Relaxed crystal structures

KRh4As3 (P4/mmm), relaxed in r2SCAN:
{"group": "P4/mmm", "cell": {"a": 4.001, "c": 9.445}, "sites": [["K", "1a", 0, 0, 0], ["Rh", "4i", 0, 0.5, 0.3444], ["As", "1b", 0, 0, 0.5], ["As", "2h", 0.5, 0.5, 0.2007]]}

KIr4As3 (P4/mmm), relaxed in r2SCAN:
{"group": "P4/mmm", "cell": {"a": 4.008, "c": 9.551}, "sites": [["K", "1a", 0, 0, 0], ["Ir", "4i", 0, 0.5, 0.3427], ["As", "1b", 0, 0, 0.5], ["As", "2h", 0.5, 0.5, 0.198]]}

KPt4SiAs2 (P4/mmm), relaxed in r2SCAN:
{"group": "P4/mmm", "cell": {"a": 3.966, "c": 10.108}, "sites": [["K", "1a", 0, 0, 0], ["Pt", "4i", 0, 0.5, 0.3539], ["Si", "1b", 0, 0, 0.5], ["As", "2h", 0.5, 0.5, 0.2009]]}

KPt4BeAs2 (P4/mmm), relaxed in r2SCAN:
{"group": "P4/mmm", "cell": {"a": 3.948, "c": 9.645}, "sites": [["K", "1a", 0, 0, 0], ["Pt", "4i", 0, 0.5, 0.3544], ["Be", "1b", 0, 0, 0.5], ["As", "2h", 0.5, 0.5, 0.2022]]}

KPt4BAs2 (P4/mmm), relaxed in r2SCAN:
{"group": "P4/mmm", "cell": {"a": 3.862, "c": 10.06}, "sites": [["K", "1a", 0, 0, 0], ["Pt", "4i", 0, 0.5, 0.3644], ["B", "1b", 0, 0, 0.5], ["As", "2h", 0.5, 0.5, 0.2072]]}
